Relaxed structures: amorphous SiO2/HfO2 with an oxide layer of 50% Ge and 50% Sn

Each slab has the added oxide between SiO2 below and HfO2 above. Learned potentials melted, quenched and relaxed it. DFT then relaxed only its middle, for up to 12 steps.

A slab (Ge4Hf24O112Si24Sn4), relaxed in r2SCAN:
168
Lattice="10.5 0 0 0 10.5 0 0 0 29" pbc="T T F"
O 3.003 5.303 5.101
O 2.218 7.992 5.135
O 0.328 6.162 5.334
O 0.389 10.054 5.371
Si 1.937 6.441 5.639
O 3.007 0.001 5.664
O 3.948 2.685 5.655
O 8.006 0.011 5.792
Si 4.059 4.326 5.947
O 5.602 4.932 5.881
O 9.13 8.247 5.86
Si 1.809 9.397 5.897
O 8.254 5.712 6.099
Si 9.542 6.713 6.212
Si 9.46 9.825 6.155
Si 3.913 1.186 6.374
O 5.473 0.71 6.53
Si 6.841 5.403 6.879
Si 6.946 0.243 7.036
O 2.064 6.485 7.264
O 3.537 4.511 7.428
O 1.465 8.93 7.459
O 9.767 10.467 7.645
O 6.519 6.773 7.702
O 10.076 6.903 7.739
O 3.166 1.264 7.819
O 7.048 4.171 7.934
O 6.835 9.361 7.906
O 7.665 1.368 7.987
Si 1.074 7.456 8.1
Si 2.681 5.381 8.632
Si 9.141 1.09 8.661
Si 6.793 7.977 8.761
O 10.055 2.446 8.897
O 1.398 4.331 9.003
Si 3.336 0.929 9.364
O 4.057 5.85 9.412
O 1.825 6.753 9.408
Si 7.443 4.088 9.532
O 8.206 8.014 9.517
O 0.305 8.516 9.553
Si 0.028 3.781 9.739
O 3.795 9.908 9.669
O 4.577 1.861 9.846
O 9.02 4.461 9.77
O 5.627 8.082 9.865
O 9.05 0.12 9.997
O 1.924 1.182 10.131
O 7.11 2.612 10.203
Si 9.332 8.998 10.176
O 6.488 5.149 10.303
Si 4.991 9.356 10.623
Si 4.94 5.451 10.698
O 6.106 0.047 10.831
Si 5.913 1.663 10.752
O 4.127 4.1 11.077
O 0.55 3.147 11.246
O 0.187 5.684 11.297
Sn 0.906 7.561 11.324
Si 1.464 1.796 11.553
O 9.602 8.528 11.691
O 5.041 6.388 12.027
O 4.342 8.864 12.018
O 2.539 6.683 12.143
O 2.834 2.156 12.313
O 5.493 2.19 12.256
Si 4.127 3.088 12.299
O 0.642 0.905 12.6
Si 3.901 7.397 12.618
O 1.591 8.964 12.637
Sn 0.327 4.786 12.987
O 9.133 3.85 13.288
Si 0.869 10.073 13.515
O 4.07 4.025 13.603
O 10.457 6.451 14.035
O 7.244 9.896 14.098
O 1.528 3.79 14.266
O 3.923 7.6 14.271
O 9.983 9.764 14.258
O 6.618 4.673 14.459
Ge 8.173 3.884 14.697
O 1.91 10.307 14.824
Ge 5.193 3.823 14.888
Si 8.575 9.352 14.89
O 5.146 2.158 15.301
Sn 3.386 9.139 15.326
Sn 6.64 0.841 15.42
O 7.991 2.327 15.378
O 8.712 7.842 15.503
Ge 2.314 4.411 15.674
Ge 9.867 6.492 15.673
O 8.765 5.065 15.935
O 4.135 4.786 16.003
O 4.969 10.132 15.977
O 1.213 5.734 16.178
O 8.288 10.33 16.207
O 2.233 3.564 17.241
O 2.916 8.94 17.324
O 9.909 6.52 17.629
O 6.457 1.158 17.688
O 6.501 3.91 17.68
O 6.485 6.421 17.821
O 10.054 9.156 17.838
O 2.984 0.956 17.897
O 10.085 1.142 17.944
O 9.938 3.974 17.976
Hf 4.868 5.2 18.032
O 3.021 6.114 18.043
O 6.562 9.207 18.004
Hf 8.176 5.04 18.083
Hf 4.796 10.32 18.073
Hf 1.214 10.361 18.14
Hf 1.104 5.089 18.183
Hf 8.338 10.29 18.214
Hf 6.442 2.486 19.247
O 4.563 3.608 19.243
Hf 2.919 2.399 19.314
Hf 2.994 7.649 19.325
Hf 10.001 7.77 19.327
Hf 9.96 2.518 19.377
Hf 6.522 7.75 19.358
O 4.606 8.839 19.454
O 1.369 8.88 19.512
O 1.315 3.6 19.626
O 8.133 3.614 19.576
O 8.296 6.328 19.723
O 8.321 8.848 19.695
O 1.26 1.053 19.823
O 4.794 1.106 19.765
O 8.181 1.132 19.776
O 4.826 6.338 19.799
O 1.127 6.373 19.786
O 9.998 7.485 21.448
O 2.991 2.237 21.468
O 6.488 2.238 21.464
O 9.989 2.239 21.465
O 2.992 7.485 21.451
O 6.495 7.488 21.45
O 6.493 4.958 21.643
O 9.993 4.958 21.648
O 2.995 4.955 21.651
O 2.993 10.21 21.655
O 6.492 10.212 21.659
O 9.995 10.212 21.653
Hf 1.243 0.826 21.947
Hf 8.244 0.827 21.948
Hf 1.245 6.073 21.931
Hf 4.744 6.074 21.93
Hf 8.244 6.076 21.929
Hf 4.742 0.827 21.951
Hf 2.994 3.49 23.049
Hf 6.492 3.494 23.044
Hf 9.991 3.491 23.047
Hf 2.993 8.734 23.039
Hf 6.494 8.736 23.04
Hf 9.995 8.734 23.036
O 1.239 2.192 23.421
O 4.744 2.195 23.424
O 8.241 2.197 23.42
O 1.243 7.437 23.407
O 4.747 7.442 23.402
O 8.246 7.443 23.402
O 1.243 4.635 23.465
O 4.744 4.639 23.465
O 8.24 4.641 23.463
O 1.243 9.879 23.468
O 4.74 9.883 23.474
O 8.246 9.883 23.469

A slab (Ge4Hf24O112Si24Sn4), relaxed in r2SCAN:
168
Lattice="10.5 0 0 0 10.5 0 0 0 29" pbc="T T F"
O 7.656 1.917 5.334
O 2.867 2.865 5.299
O 5.545 3.432 5.265
O 0.218 3.483 5.261
O 0.972 0.906 5.397
O 0.403 8.743 5.454
O 8.999 10.304 5.454
O 10.279 6.094 5.571
O 8.203 4.44 5.67
Si 1.363 2.436 5.787
Si 7.058 3.302 5.882
Si 9.795 4.607 6.021
O 2.228 7.192 5.984
Si 0.024 10.211 5.975
Si 4.264 2.882 6.145
Si 7.805 0.562 6.199
Si 0.621 7.326 6.194
O 6.435 10.212 6.195
O 4.045 9.175 6.444
O 4.459 1.349 6.673
Si 3.308 7.849 6.992
Si 5.028 10.358 6.977
O 4.31 6.599 7.282
O 1.403 2.57 7.409
O 4.238 3.925 7.402
O 6.815 3.069 7.453
O 10.083 4.404 7.632
O 0.079 10.281 7.613
O 8.265 0.832 7.744
O 2.075 5.135 7.814
O 0.199 7.421 7.779
Si 3.682 5.298 8.036
Si 1.043 3.939 8.209
O 2.537 8.238 8.381
O 5.268 10.115 8.556
Si 9.358 0.05 8.665
O 8.553 9.13 8.785
Si 1.106 7.884 9.018
Si 6.74 3.207 9.131
O 6.637 7.259 9.361
O 4.285 5.545 9.52
O 6.754 4.762 9.579
O 5.301 2.61 9.671
O 0.984 3.823 9.773
Si 7.706 8.368 9.906
O 0.474 9.101 9.935
O 9.771 0.853 9.959
Si 5.803 5.993 9.985
O 7.958 2.62 10.093
Si 5.224 9.8 10.155
O 0.87 6.826 10.277
O 6.774 9.528 10.587
O 4.354 8.507 10.68
Si 4.39 2.127 10.94
O 8.846 7.698 10.858
O 4.557 0.527 10.961
Si 9.088 1.855 11.008
O 2.773 2.448 10.985
Si 10.442 7.982 11.048
Si 1.356 3.251 11.212
O 5.554 6.349 11.565
O 10.421 2.582 11.672
Si 4.723 7.678 12.044
O 8.45 1.047 12.255
O 5.01 2.755 12.292
O 1.609 4.398 12.327
O 0.388 8.331 12.533
O 5.673 8.666 12.907
O 3.458 7.296 12.991
O 8.351 8.088 13.366
Si 5.483 2.926 13.813
O 7.022 2.597 14.073
Sn 0.964 4.87 14.078
Ge 6.861 8.38 14.128
Sn 8.292 1.105 14.189
O 5.163 4.421 14.318
Sn 10.076 8.16 14.331
O 1.116 6.758 14.562
O 9.835 10.297 14.652
O 4.626 1.845 14.785
Sn 2.914 7.96 14.755
O 6.991 10.102 14.847
O 9.8 4.39 14.945
O 2.324 4.136 15.201
O 6.164 7.247 15.222
O 1.32 9.119 15.225
O 4.098 9.505 15.166
O 1.523 1.323 15.349
Si 0.636 0.041 15.662
O 8.878 1.862 15.936
Hf 3.021 2.498 15.884
Hf 5.431 5.549 15.897
O 8.901 7.594 15.856
Hf 5.372 0.108 16.044
O 3.616 6.875 16.26
Hf 8.904 3.982 16.627
O 7.153 4.8 16.576
O 4.416 3.774 16.849
O 0.215 0.025 17.238
O 3.962 1.133 17.216
O 6.715 1.429 17.328
Ge 9.135 7.479 17.575
O 0.428 7.784 17.7
O 5.522 9.344 17.683
Hf 8.762 0.764 17.809
O 9.614 5.621 17.796
O 2.239 2.946 18.035
O 5.08 5.858 17.994
O 8.464 9.239 18.008
O 2.793 9.261 17.967
O 9.63 2.612 18.083
Ge 3.559 4.158 18.304
Hf 3.636 7.404 18.302
O 2.554 5.563 18.492
Ge 3.476 0.238 18.609
O 7.588 7.161 18.699
Hf 0.855 9.237 19.136
Hf 6.237 2.146 19.159
O 7.299 3.83 19.229
Hf 0.663 6.062 19.227
Hf 6.707 9.1 19.219
Hf 0.707 2.291 19.271
Hf 6.506 5.614 19.307
O 2.036 0.611 19.489
O 7.441 0.566 19.522
O 4.666 3.81 19.648
O 10.07 0.524 19.659
O 4.796 0.586 19.709
O 2.108 7.624 19.662
O 5.102 7.644 19.746
O 0.166 4.146 19.82
O 9.991 7.644 19.85
O 0.814 2.309 21.381
O 6.063 2.309 21.379
O 0.815 5.81 21.382
O 6.065 5.811 21.381
O 0.815 9.309 21.38
O 6.065 9.309 21.381
O 3.536 2.307 21.575
O 8.787 2.307 21.574
O 3.536 5.806 21.576
O 8.787 5.806 21.576
O 3.537 9.305 21.576
O 8.786 9.306 21.576
Hf 4.649 0.556 21.863
Hf 9.9 0.556 21.863
Hf 4.65 4.056 21.864
Hf 9.902 4.056 21.864
Hf 4.651 7.556 21.865
Hf 9.901 7.557 21.864
Hf 2.064 2.305 22.964
Hf 7.314 2.305 22.964
Hf 2.064 5.805 22.967
Hf 7.315 5.805 22.966
Hf 2.065 9.303 22.966
Hf 7.314 9.304 22.964
O 0.769 0.558 23.337
O 6.018 0.56 23.337
O 0.768 4.059 23.338
O 6.019 4.059 23.336
O 0.768 7.56 23.34
O 6.018 7.559 23.34
O 3.21 0.554 23.387
O 8.46 0.554 23.387
O 3.21 4.055 23.39
O 8.46 4.055 23.389
O 3.209 7.553 23.389
O 8.459 7.554 23.388

A slab (Ge4Hf24O112Si24Sn4), relaxed in r2SCAN:
168
Lattice="10.5 0 0 0 10.5 0 0 0 29" pbc="T T F"
O 1.528 5.65 5.139
O 10.086 7.745 5.238
O 2.357 2.89 5.34
O 7.409 8.107 5.326
O 4.692 8.739 5.279
O 2.846 0.21 5.387
O 0.362 1.265 5.414
O 3.949 4.829 5.763
Si 0.961 7.053 5.82
O 2.122 8.178 5.758
O 8.904 10.155 5.808
Si 1.901 1.433 5.902
Si 2.369 4.428 5.893
O 8.444 2.309 6.039
Si 8.849 8.543 5.959
Si 3.306 9.261 5.986
O 6.804 4.389 6.052
Si 5.981 8.136 6.09
Si 9.491 1.085 6.259
Si 5.364 5.053 6.533
O 5.612 6.641 6.573
Si 8.04 3.655 6.863
O 9.398 4.539 7.114
O 1.598 4.3 7.349
O 0.579 6.617 7.337
O 6.166 9.104 7.397
O 1.927 1.31 7.535
O 8.875 8.168 7.533
O 3.611 9.394 7.585
O 9.86 1.13 7.846
Si 0.256 5.11 7.853
O 5.057 4.369 7.964
O 7.438 3.297 8.34
Si 4.966 9.235 8.476
Si 0.757 1.27 8.651
Si 9.495 8.316 9.026
Si 6.116 3.928 9.097
O 0.579 8.575 9.123
O 5.04 0.132 9.274
O 0.049 4.928 9.426
O 1.175 2.588 9.509
O 5.186 7.937 9.451
O 8.679 9.543 9.737
O 6.208 5.344 9.909
O 0.415 0.397 10.003
O 5.546 2.726 9.976
O 9.225 7.014 9.985
Si 4.923 1.293 10.392
Si 5.399 6.668 10.461
Si 10.282 5.971 10.621
Si 9.459 0.04 10.74
O 3.345 1.594 10.655
Si 2.141 2.708 10.799
O 2.644 4.237 10.829
Sn 1.6 9.044 10.857
O 3.885 6.423 10.956
O 1.285 6.577 10.988
O 8.463 1.251 11.099
Si 2.592 5.677 11.545
O 5.81 0.748 11.63
O 6.266 6.995 11.786
O 9.792 5.296 12.004
O 10.116 9.768 12.015
Si 7.255 1.243 12.228
O 1.378 2.428 12.202
O 7.025 2.772 12.691
O 8.886 7.581 12.833
O 2.47 5.674 13.134
Si 6.374 6.306 13.244
O 7.753 0.166 13.329
Si 9.209 6.071 13.324
O 3.888 2.648 13.412
O 2.315 0.273 13.539
O 5.205 5.188 13.528
Ge 2.297 2.003 13.639
O 7.724 5.448 13.619
Hf 9.026 9.252 13.781
Sn 5.624 3.291 13.96
O 3.128 8.369 14.09
O 6.203 7.525 14.271
O 10.123 6.147 14.648
O 0.333 9.187 14.739
Hf 3.136 6.539 14.798
Ge 2.106 9.586 14.799
O 1.558 2.451 15.119
O 6.384 1.929 15.221
O 8.479 8.246 15.595
O 2.661 4.856 16.076
O 4.761 6.308 16.095
O 1.822 7.377 16.051
Hf 10.37 7.515 16.121
Sn 6.633 7.378 16.189
O 5.193 3.928 16.263
O 2.435 10.16 16.402
O 9.927 3.781 16.532
O 5.943 9.092 16.713
Ge 6.029 2.461 16.815
Hf 1.333 3.354 16.819
Si 4.004 4.823 17.046
O 7.425 6.149 17.675
O 10.119 6.385 17.73
O 10.373 9.503 17.662
O 5.033 1.374 17.802
O 7.37 3.045 17.781
O 1.098 1.671 17.99
O 3.425 3.51 17.994
Hf 9.028 4.514 18.059
O 4.003 5.962 18.199
Hf 1.872 9.963 18.291
O 7.588 0.264 18.39
Sn 5.61 9.927 18.431
O 3.741 9.197 18.7
O 0.584 4.309 18.766
Ge 9.091 9.878 18.805
O 1.637 8.08 19.186
O 5.86 8.243 19.517
O 8.719 8.355 19.504
O 9.058 3.081 19.62
Hf 0.56 6.446 19.564
Hf 7.321 2.018 19.665
Hf 4.014 2.26 19.665
Hf 7.335 6.884 19.66
Hf 3.906 7.263 19.66
Hf 0.552 2.386 19.783
O 5.731 3.153 19.943
O 2.271 0.637 20.002
O 5.634 0.591 20.138
O 9.557 0.551 20.055
O 9.109 5.731 20.07
O 2.36 5.857 20.204
O 5.64 5.912 20.207
O 2.324 3.162 20.326
O 0.479 1.728 21.775
O 3.98 1.727 21.777
O 7.482 1.73 21.776
O 0.482 6.977 21.774
O 3.981 6.977 21.772
O 7.48 6.979 21.774
O 0.484 4.451 21.971
O 3.982 4.45 21.971
O 7.482 4.452 21.97
O 0.487 9.702 21.972
O 3.983 9.7 21.972
O 7.482 9.702 21.971
Hf 2.235 0.316 22.262
Hf 5.733 0.316 22.261
Hf 9.234 0.316 22.259
Hf 2.233 5.565 22.259
Hf 5.733 5.566 22.258
Hf 9.233 5.566 22.257
Hf 0.483 2.979 23.36
Hf 3.983 2.98 23.361
Hf 7.483 2.98 23.359
Hf 0.484 8.229 23.359
Hf 3.982 8.228 23.359
Hf 7.482 8.23 23.358
O 2.231 1.688 23.731
O 5.732 1.687 23.731
O 9.233 1.683 23.732
O 2.235 6.937 23.728
O 5.731 6.936 23.729
O 9.232 6.934 23.729
O 2.233 4.128 23.788
O 5.733 4.128 23.785
O 9.233 4.125 23.782
O 2.233 9.377 23.79
O 5.732 9.377 23.787
O 9.233 9.374 23.782

A slab (Ge4Hf24O112Si24Sn4), relaxed in r2SCAN:
168
Lattice="10.5 0 0 0 10.5 0 0 0 29" pbc="T T F"
O 2.196 9.582 5.081
O 3.457 1.497 5.22
O 4.907 9.695 5.239
O 2.229 6.995 5.366
O 3.56 4.339 5.463
O 10.252 8.343 5.596
Si 3.481 10.419 5.651
Si 1.383 8.343 5.799
O 7.583 8.795 5.851
Si 3.714 2.834 6.15
Si 2.72 5.62 6.129
Si 6.082 9.27 6.316
O 9.355 0.16 6.436
O 10.402 2.577 6.361
O 1.267 4.969 6.45
Si 9.071 9.065 6.507
O 5.261 2.635 6.67
O 6.335 0.138 7.131
Si 0.986 3.529 7.124
Si 9.438 1.567 7.217
O 2.467 2.821 7.247
O 5.471 8.047 7.179
O 3.37 10.364 7.291
O 7.912 2.169 7.369
O 3.667 6.087 7.376
O 1.453 8.596 7.405
Si 6.341 1.71 7.486
O 9.073 8.654 8.095
Si 4.519 7.212 8.188
Si 2.511 9.425 8.309
O 0.241 3.894 8.498
O 10.253 1.353 8.61
O 9.43 6.233 8.836
O 3.45 8.221 8.899
O 5.908 1.784 9.062
O 5.525 6.376 9.16
O 1.411 10.07 9.337
Si 9.233 7.727 9.387
Si 10.021 4.876 9.501
O 3.689 0.3 9.712
O 6.17 9.786 9.728
Si 0.624 0.845 9.868
Si 5.175 0.613 9.964
O 8.943 4.041 10.346
O 7.897 7.841 10.298
O 0.724 5.4 10.454
O 10.416 7.969 10.505
O 1.359 2.133 10.568
O 3.39 6.375 10.657
O 6.386 4.42 10.759
Ge 5.434 5.873 10.811
Si 6.812 8.884 10.857
O 10.221 0.287 11.137
Si 2.07 5.599 11.241
Si 7.732 3.716 11.367
O 5.661 7.806 11.425
O 5.438 0.915 11.604
O 7.66 2.132 11.685
O 2.607 4.189 11.729
Si 1.931 2.736 11.958
O 7.449 9.858 12.012
Si 0.073 7.544 12.054
O 2.991 9.495 12.111
Sn 3.755 7.731 12.202
O 1.624 6.872 12.293
Si 6.858 0.879 12.371
O 3.103 1.762 12.523
O 4.789 5.756 12.482
O 9.545 6.45 12.582
Si 10.322 10.428 12.685
O 8.013 4.402 12.792
O 10.34 8.841 12.983
Si 2.898 0.274 13.061
O 0.82 2.954 13.124
O 1.264 0.339 13.431
O 9.309 0.841 13.553
Si 8.529 5.707 13.595
O 6.721 0.926 14.024
O 7.228 6.602 13.989
O 4.223 7.674 14.133
O 3.714 0.022 14.42
Sn 5.476 5.705 14.361
Hf 0.493 2.007 14.809
O 3.686 4.765 14.78
O 9.288 5.164 14.924
O 6.338 4.075 15.213
Ge 3.876 9.011 15.279
Sn 8.198 0.737 15.357
O 10.144 0.074 15.686
O 2.155 8.642 15.731
O 9.203 2.522 15.815
O 1.972 2.061 16.023
O 9.741 7.849 15.986
Ge 0.481 9.06 16.075
Sn 7.966 4.402 16.203
O 5.255 9.007 16.283
O 5.146 6.24 16.378
Ge 3.833 4.989 16.467
O 7.591 0.739 17.247
O 2.608 5.747 17.411
O 8.003 5.965 17.409
O 4.129 3.654 17.644
O 7.494 3.253 17.806
O 4 1.069 17.941
O 0.409 3.504 17.865
Hf 9.129 7.463 17.853
Hf 5.598 7.667 17.86
O 7.433 8.57 17.926
O 0.604 8.833 17.887
O 0.417 1.005 18.048
Hf 2.159 2.049 18.056
Hf 5.714 2.237 18.242
O 3.712 8.483 18.211
Hf 9.289 2.252 18.319
Hf 2.026 7.308 18.569
O 0.103 6.352 18.676
O 5.128 6.126 19.016
O 5.91 0.682 19.482
Hf 0.572 4.605 19.536
Hf 7.482 9.882 19.484
Hf 3.993 10.08 19.465
O 2.231 0.628 19.64
O 9.052 0.7 19.634
Hf 3.959 4.742 19.58
Hf 0.424 10.11 19.554
O 2.247 3.343 19.767
O 9.237 8.61 19.818
O 5.401 3.258 19.889
O 9.437 3.397 19.942
O 5.711 8.697 19.859
O 2.276 5.919 19.974
O 2.039 8.677 20.041
O 0.452 4.539 21.623
O 3.951 4.537 21.624
O 7.454 4.539 21.623
O 0.452 9.787 21.605
O 3.949 9.786 21.604
O 7.451 9.787 21.607
O 0.454 2.016 21.814
O 3.956 2.013 21.813
O 7.455 2.015 21.815
O 0.452 7.26 21.806
O 3.954 7.261 21.807
O 7.453 7.26 21.806
Hf 2.205 3.13 22.109
Hf 5.704 3.13 22.11
Hf 9.204 3.131 22.109
Hf 2.203 8.378 22.089
Hf 5.704 8.378 22.089
Hf 9.204 8.376 22.089
Hf 0.454 0.541 23.192
Hf 3.954 0.539 23.192
Hf 7.455 0.541 23.194
Hf 0.453 5.797 23.202
Hf 3.953 5.798 23.203
Hf 7.453 5.797 23.204
O 2.205 1.691 23.629
O 5.706 1.69 23.631
O 9.204 1.69 23.631
O 2.201 4.505 23.578
O 5.703 4.506 23.578
O 9.202 4.505 23.578
O 2.202 6.947 23.622
O 5.703 6.948 23.625
O 9.203 6.947 23.624
O 2.204 9.752 23.558
O 5.702 9.752 23.556
O 9.206 9.75 23.557

A slab (Ge4Hf24O112Si24Sn4), relaxed in r2SCAN:
168
Lattice="10.5 0 0 0 10.5 0 0 0 29" pbc="T T F"
O 2.8 1.732 5.057
O 3.78 4.45 5.15
O 2.109 9.531 5.29
O 5.702 6.305 5.405
O 2.849 6.98 5.482
Si 3.501 2.99 5.839
Si 4.111 5.93 5.801
O 8.087 7.658 5.875
Si 2.239 0.499 5.988
Si 1.842 8.138 6.131
O 0.204 7.961 6.188
O 4.866 2.257 6.329
O 8.111 5.045 6.278
Si 7.133 6.383 6.277
O 0.777 1.049 6.414
O 9.102 10.183 6.393
Si 9.228 8.556 6.645
O 8.94 2.442 6.702
Si 9.775 1.052 7.002
O 2.535 3.349 7.104
O 3.264 0.193 7.269
Si 8.142 3.76 7.303
O 4.159 5.885 7.425
O 6.579 3.515 7.581
O 2.259 8.384 7.7
Si 5.511 2.351 7.804
O 6.653 6.576 7.819
O 4.837 8.443 7.833
O 8.918 8.432 8.235
Si 3.508 9.333 8.163
Si 5.133 6.892 8.268
O 6.283 1.079 8.449
O 9.939 0.973 8.621
Si 2.794 3.078 8.673
O 8.663 4.085 8.814
O 4.367 2.756 8.872
O 1.921 1.771 9.14
O 2.312 4.314 9.643
O 3.537 9.624 9.71
Si 0.425 1.671 9.754
Si 8.564 8.519 9.811
Si 6.861 0.749 9.925
O 5.004 6.702 9.853
O 7.893 10.006 9.996
Si 7.856 3.756 10.192
O 6.576 4.751 10.229
O 7.507 7.362 10.203
O 7.555 2.164 10.322
O 0.125 3.187 10.281
Si 6.372 6.295 10.646
Si 1.154 4.363 10.815
O 9.845 8.217 10.782
O 5.582 0.422 10.854
O 0.35 5.773 10.962
O 0.313 0.815 11.137
Si 4.289 9.981 11.077
O 8.542 4.129 11.611
Si 10.412 7.098 11.843
O 3.119 0.197 11.889
O 4.707 8.677 11.926
O 1.823 4.011 12.265
O 6.258 6.495 12.251
O 1.289 7.625 12.586
Si 0.18 1.085 12.721
O 7.323 9.306 12.693
Ge 6.054 8.124 12.858
O 9.289 6.844 13.014
O 7.498 1.718 13.098
O 10.1 2.593 13.148
Ge 8.407 3.206 13.065
Si 3.079 0.548 13.45
O 9.729 10.463 13.351
O 1.584 1.288 13.53
Ge 8.001 0.104 13.639
O 4.176 1.711 13.629
Sn 1.329 3.636 14.133
Ge 1.765 7.17 14.211
O 8.191 4.395 14.299
O 3.443 6.64 14.335
O 0.751 5.655 14.54
O 3.257 9.836 14.457
O 5.821 7.865 14.552
O 5.665 3.509 14.754
Sn 9.245 6.142 14.887
Si 4.402 2.537 15.001
O 2.976 3.357 15.241
Si 4.643 7.079 15.345
O 7.656 10.46 15.294
O 1.326 8.164 15.515
O 0.34 3.281 15.783
O 4.618 1.531 16.216
Sn 6.682 4.302 16.214
O 5.331 5.852 16.179
O 8.821 7.659 16.185
O 1.521 0.664 16.377
Hf 2.615 9.574 16.41
O 8.414 5.218 16.522
O 4.215 7.968 16.636
Hf 8.076 9.507 16.951
Sn 1.538 2.438 17.111
O 6.389 3.041 17.699
O 9.615 10.194 17.814
O 6.585 0.11 18.043
O 3.597 10.452 18.035
O 3.213 2.88 18.129
O 1.958 8.541 18.074
Hf 4.962 1.484 18.205
Hf 8.536 6.449 18.238
O 10.319 5.387 18.252
O 6.643 5.504 18.269
O 3.138 5.798 18.335
Hf 4.95 6.674 18.284
O 7.221 8.102 18.335
O 0.62 2.649 18.824
Hf 1.278 6.788 18.883
O 9.892 7.762 19.031
O 4.812 8.188 19.532
Hf 10.232 9.634 19.641
O 8.38 2.932 19.727
Hf 6.726 3.955 19.69
Hf 10.059 3.973 19.739
Hf 3.345 4.185 19.705
Hf 3.034 9.389 19.723
Hf 6.511 9.497 19.73
O 5.005 2.856 19.846
O 4.931 5.422 20.121
O 8.41 5.491 20.119
O 1.446 0.131 20.166
O 4.922 0.188 20.183
O 1.483 5.1 20.215
O 8.4 10.252 20.232
O 1.658 7.917 20.401
O 3.197 4.181 21.844
O 6.697 4.18 21.846
O 10.197 4.182 21.847
O 3.198 9.43 21.844
O 6.697 9.431 21.845
O 10.196 9.432 21.843
O 3.198 1.457 22.04
O 6.698 1.458 22.042
O 10.197 1.459 22.041
O 3.198 6.708 22.042
O 6.699 6.707 22.041
O 10.199 6.71 22.038
Hf 1.446 0.346 22.326
Hf 4.948 0.345 22.329
Hf 8.446 0.346 22.328
Hf 1.447 5.596 22.329
Hf 4.947 5.596 22.329
Hf 8.448 5.595 22.329
Hf 3.198 2.931 23.427
Hf 6.697 2.933 23.429
Hf 10.198 2.931 23.429
Hf 3.198 8.181 23.429
Hf 6.699 8.18 23.428
Hf 10.198 8.18 23.427
O 1.45 4.226 23.801
O 4.944 4.226 23.802
O 8.444 4.227 23.803
O 1.446 9.476 23.8
O 4.947 9.475 23.802
O 8.446 9.476 23.802
O 1.447 1.785 23.852
O 4.947 1.785 23.853
O 8.448 1.787 23.854
O 1.446 7.035 23.854
O 4.948 7.035 23.854
O 8.45 7.035 23.854
